Relaxed structures: P63mc ZnS(0001)A on Fm-3m Mg2Ge(111)

4 cells of ZnS(0001)A on 3 of Mg2Ge(111), with [2-1-10] along [1-21]; the film is strained by +2.3% and +2.3% in the plane and −1.4% along its normal. The learned potential PET-MAD placed the film on the substrate, for up to three pairs of terminations. DFT then relaxed up to 6 Å on each side of the interface, with the rest of the substrate held and the rest of the film rigid, and the same atoms of each slab alone.

The strained slab of P63mc ZnS(0001)A alone (32 S and 32 Zn atoms), relaxed in r2SCAN+rVV10:
64
Lattice="0 7.7679 0 -6.7272 -3.884 0 0 0 38.4" pbc="T T F"
S -2.353 2.838 7.235
Zn -3.324 1.153 8.655
Zn -0.41 2.836 8.657
Zn -3.326 4.521 8.658
S -4.596 -1.048 9.116
Zn -0.11 6.719 9.57
S -1.219 0.87 9.707
S -4.621 2.835 9.707
S -1.219 4.8 9.708
Zn -4.596 -1.05 11.545
Zn -1.253 0.927 12.024
Zn -4.555 2.834 12.024
Zn -1.252 4.742 12.025
S -3.507 0.836 12.632
S -0.046 2.834 12.632
S -3.507 4.832 12.632
S -0.111 6.719 12.69
Zn -3.475 0.892 14.976
Zn -0.111 2.834 14.976
Zn -3.475 4.776 14.976
Zn -0.111 6.718 14.976
S -5.717 -2.991 15.706
S -2.354 -1.049 15.706
S -5.717 0.893 15.706
S -2.354 2.834 15.706
Zn -5.717 -2.991 18.043
Zn -2.354 -1.05 18.043
Zn -5.717 0.892 18.043
Zn -2.354 2.834 18.043
S -3.475 0.893 18.775
S -0.111 2.835 18.775
S -3.475 4.777 18.775
S -0.111 6.719 18.775
Zn -3.471 0.892 21.104
Zn -0.108 2.834 21.104
Zn -3.471 4.776 21.104
Zn -0.108 6.718 21.104
S -4.593 -1.049 21.834
S -1.229 0.893 21.834
S -4.593 2.835 21.834
S -1.229 4.777 21.834
Zn -4.592 -1.049 24.171
Zn -1.229 0.893 24.171
Zn -4.592 2.835 24.171
Zn -1.229 4.777 24.171
S -3.471 0.893 24.902
S -0.108 2.835 24.902
S -3.471 4.777 24.902
S -0.108 6.718 24.902
Zn -3.468 0.878 27.233
Zn -3.466 4.797 27.233
Zn -0.132 6.723 27.233
Zn -0.114 2.837 27.251
S -2.355 -1.046 27.934
S -5.717 -2.988 27.973
S -5.721 0.896 27.97
S -2.359 2.837 27.973
Zn -5.487 1.305 30.247
Zn -2.836 2.841 30.247
Zn -5.484 4.371 30.249
Zn -2.358 -1.041 30.296
S -3.464 0.869 31.132
S -3.463 4.816 31.131
S -0.15 6.724 31.134

The interface (21 Ge, 42 Mg, 32 S and 32 Zn atoms), relaxed in r2SCAN+rVV10:
127
Lattice="0 7.7679 0 -6.7272 -3.884 0 0 0 64" pbc="T T F"
Mg -2.243 -1.294 7.78
Mg -4.485 2.59 7.78
Mg -0.001 2.59 7.78
Ge -4.486 0 8.482
Ge -0.002 0 8.482
Ge -2.244 3.884 8.482
Mg -4.484 -2.589 9.481
Mg -6.726 1.295 9.481
Mg -2.242 1.295 9.481
Mg -4.484 0 11.279
Mg -6.726 3.884 11.279
Mg -2.241 3.884 11.279
Ge -4.485 -2.589 12.22
Ge -2.242 1.295 12.22
Ge 0 5.179 12.22
Mg -2.242 -1.295 13.12
Mg -4.485 2.589 13.12
Mg 0 2.589 13.12
Mg -4.485 -2.589 14.951
Mg -2.242 1.295 14.951
Mg 0 5.179 14.951
Ge -2.242 -1.295 15.866
Ge -4.485 2.589 15.866
Ge 0 2.589 15.866
Mg -4.485 0 16.782
Mg 0 0 16.782
Mg -2.242 3.884 16.782
Mg -2.242 -1.295 18.613
Mg -4.485 2.589 18.613
Mg 0 2.589 18.613
Ge -4.485 0 19.528
Ge 0 0 19.528
Ge -2.242 3.884 19.528
Mg -4.485 -2.589 20.444
Mg -2.242 1.295 20.444
Mg 0 5.179 20.444
Mg -4.485 0 22.274
Mg 0 0 22.274
Mg -2.242 3.884 22.274
Ge -4.485 -2.589 23.19
Ge -2.242 1.295 23.19
Ge 0 5.179 23.19
Mg -2.242 -1.295 24.105
Mg -4.485 2.589 24.105
Mg 0 2.589 24.105
Mg -4.485 -2.589 25.936
Mg -2.242 1.295 25.936
Mg 0 5.179 25.936
Ge -6.7 -1.255 26.874
Ge -2.25 -1.288 26.864
Ge -4.506 2.566 26.864
Mg -2.291 3.861 27.666
Mg -4.434 0.032 27.794
Mg -0.003 0.006 27.78
Mg -6.475 -1.429 29.616
Mg -4.37 2.677 29.704
Mg -2.208 6.428 29.669
Ge -1.897 3.857 30.267
Ge -6.656 3.853 30.451
Ge -4.307 -0.124 30.885
Mg -2.032 1.237 31.314
Mg -6.581 1.301 31.368
Mg -4.833 -2.588 31.877
S -3.321 3.253 32.066
Zn -3.977 0.007 33.511
Zn -0.485 5.68 33.726
Zn -3.65 3.559 34.383
Zn -0.483 1.709 34.532
S -4.895 -2.136 34.603
S -1.713 -0.178 34.653
S -4.948 1.735 34.816
S -1.445 3.723 34.964
Zn -1.589 -0.206 37.01
Zn -4.896 -2.162 37.086
Zn -4.888 1.713 37.105
Zn -1.521 3.668 37.244
S -6.054 3.676 37.79
S -2.674 5.63 37.831
S -5.985 -0.23 37.862
S -2.661 1.717 37.875
Zn -6.024 -0.214 40.176
Zn -2.66 1.728 40.176
Zn -6.024 3.67 40.176
Zn -2.66 5.612 40.176
S -4.903 -2.156 40.908
S -1.539 -0.214 40.908
S -4.903 1.728 40.908
S -1.539 3.67 40.908
Zn -4.906 -2.157 43.238
Zn -1.542 -0.215 43.238
Zn -4.906 1.727 43.238
Zn -1.542 3.669 43.238
S -3.785 -0.215 43.968
S -0.422 1.728 43.968
S -3.785 3.67 43.968
S -0.422 5.612 43.968
Zn -3.785 -0.214 46.305
Zn -0.421 1.728 46.305
Zn -3.785 3.67 46.305
Zn -0.421 5.612 46.305
S -4.906 -2.156 47.037
S -1.542 -0.214 47.037
S -4.906 1.728 47.037
S -1.542 3.67 47.037
Zn -4.903 -2.156 49.366
Zn -1.539 -0.215 49.366
Zn -4.903 1.727 49.366
Zn -1.539 3.669 49.366
S -6.024 -0.214 50.096
S -2.66 1.728 50.096
S -6.024 3.67 50.096
S -2.66 5.612 50.096
Zn -6.028 -0.212 52.416
Zn -2.654 1.711 52.437
Zn -6.044 3.673 52.438
Zn -2.653 5.631 52.437
S -1.541 -0.212 53.145
S -4.897 -2.166 53.172
S -4.899 1.742 53.172
S -1.56 3.67 53.17
Zn -5.147 -1.738 55.435
Zn -5.146 1.321 55.437
Zn -1.066 3.677 55.435
Zn -1.542 -0.208 55.499
S -3.752 -0.209 56.319
S -0.44 1.706 56.322
S -0.439 5.646 56.324

The strained slab of P63mc ZnS(0001)A alone (32 S and 32 Zn atoms), relaxed in r2SCAN+rVV10:
64
Lattice="0 7.7679 0 -6.7272 -3.884 0 0 0 38.4" pbc="T T F"
S -2.675 5.729 7.252
Zn -3.648 -0.352 8.671
Zn -3.647 4.041 8.671
Zn -0.728 5.729 8.671
S -4.916 1.845 9.126
Zn -0.43 1.845 9.527
S -4.947 -2.039 9.712
S -1.536 -0.069 9.711
S -1.536 3.759 9.712
Zn -4.913 1.845 11.557
Zn -4.927 -2.039 12.027
Zn -1.542 -0.084 12.027
Zn -1.542 3.775 12.027
S -6.001 -0.041 12.629
S -2.736 1.845 12.628
S -6.001 3.73 12.629
S -2.67 5.729 12.674
Zn -6.032 -0.097 14.974
Zn -2.668 1.845 14.974
Zn -6.032 3.787 14.974
Zn -2.668 5.729 14.974
S -4.911 -2.039 15.706
S -1.547 -0.097 15.706
S -4.911 1.845 15.706
S -1.547 3.787 15.706
Zn -4.914 -2.039 18.036
Zn -1.55 -0.097 18.036
Zn -4.914 1.845 18.036
Zn -1.55 3.787 18.036
S -3.793 -0.097 18.765
S -0.429 1.845 18.765
S -3.793 3.787 18.765
S -0.429 5.729 18.765
Zn -3.793 -0.097 21.102
Zn -0.429 1.845 21.102
Zn -3.793 3.787 21.102
Zn -0.429 5.729 21.102
S -4.914 -2.038 21.834
S -1.55 -0.096 21.834
S -4.914 1.846 21.834
S -1.55 3.788 21.834
Zn -4.91 -2.039 24.164
Zn -1.547 -0.097 24.164
Zn -4.91 1.845 24.164
Zn -1.547 3.787 24.164
S -6.032 -0.096 24.893
S -2.668 1.846 24.893
S -6.032 3.788 24.893
S -2.668 5.73 24.893
Zn -6.036 -0.094 27.214
Zn -2.661 1.829 27.235
Zn -6.052 3.791 27.236
Zn -2.66 5.749 27.235
S -1.549 -0.095 27.943
S -4.905 -2.048 27.97
S -4.906 1.86 27.97
S -1.568 3.788 27.968
Zn -5.155 -1.62 30.233
Zn -5.154 1.438 30.234
Zn -1.074 3.794 30.233
Zn -1.55 -0.09 30.297
S -3.76 -0.091 31.116
S -0.448 1.823 31.12
S -0.447 5.764 31.122
